Relaxed crystal structures

LaNiO2(O2) (P-1), relaxed in r2SCAN+U:
{"group": "P-1", "cell": {"a": 3.977, "b": 4.021, "c": 5.732, "alpha": 72.42, "beta": 74.47, "gamma": 63.64}, "sites": [["La", "1a", 0, 0, 0], ["Ni", "1h", 0.5, 0.5, 0.5], ["O", "2i", 0.0032, 0.1676, 0.5211], ["O", "2i", 0.382, 0.3886, 0.8322]]}

NiAsO3 (P-1), relaxed in r2SCAN+U:
{"group": "P-1", "cell": {"a": 4.633, "b": 10.397, "c": 5.233, "alpha": 98.24, "beta": 96.14, "gamma": 105.13}, "sites": [["Ni", "2i", 0.9629, 0.4062, 0.7127], ["Ni", "2i", 0.0682, 0.0712, 0.2713], ["As", "2i", 0.3614, 0.354, 0.2667], ["As", "2i", 0.5942, 0.1716, 0.8042], ["O", "2i", 0.1352, 0.2816, 0.4702], ["O", "2i", 0.2022, 0.4409, 0.0736], ["O", "2i", 0.2876, 0.0538, 0.6148], ["O", "2i", 0.4132, 0.2066, 0.105], ["O", "2i", 0.7157, 0.4444, 0.406], ["O", "2i", 0.8088, 0.0796, 0.9361]]}
